Relaxed crystal structures

LiIrP (P4/nmm), relaxed in r2SCAN:
{"group": "P4/nmm", "origin": 2, "cell": {"a": 3.917, "c": 5.912}, "sites": [["Li", "2c", 0.25, 0.25, 0.3426], ["Ir", "2a", 0.75, 0.25, 0], ["P", "2c", 0.25, 0.25, 0.7724]]}

KIrP2 (I-42d), relaxed in r2SCAN:
{"group": "I-42d", "cell": {"a": 6.957, "c": 8.523}, "sites": [["K", "4b", 0, 0, 0.5], ["Ir", "4a", 0, 0, 0], ["P", "8d", 0.1289, 0.25, 0.125]]}

Ta4Ir5P5 (I-4), relaxed in r2SCAN:
{"group": "I-4", "cell": {"a": 9.202, "c": 5.901}, "sites": [["Ta", "8g", 0.4015, 0.2003, -0.001], ["Ir", "8g", 0.2106, 0.1057, 0.2595], ["Ir", "2c", 0, 0.5, 0.25], ["P", "8g", 0.2891, 0.903, 0.0023], ["P", "2b", 0, 0, 0.5]]}

TiIrP (Pnma), relaxed in r2SCAN:
{"group": "Pnma", "cell": {"a": 6.267, "b": 3.716, "c": 7.133}, "sites": [["Ti", "4c", 0.0265, 0.25, 0.6728], ["Ir", "4c", 0.1459, 0.25, 0.066], ["P", "4c", 0.7565, 0.25, 0.1231]]}

TiIrP (P-62m), relaxed in r2SCAN:
{"group": "P-62m", "cell": {"a": 6.222, "c": 3.738}, "sites": [["Ti", "3g", 0.5908, 0, 0.5], ["Ir", "3f", 0.2609, 0, 0], ["P", "2c", "1/3", "2/3", 0], ["P", "1b", 0, 0, 0.5]]}
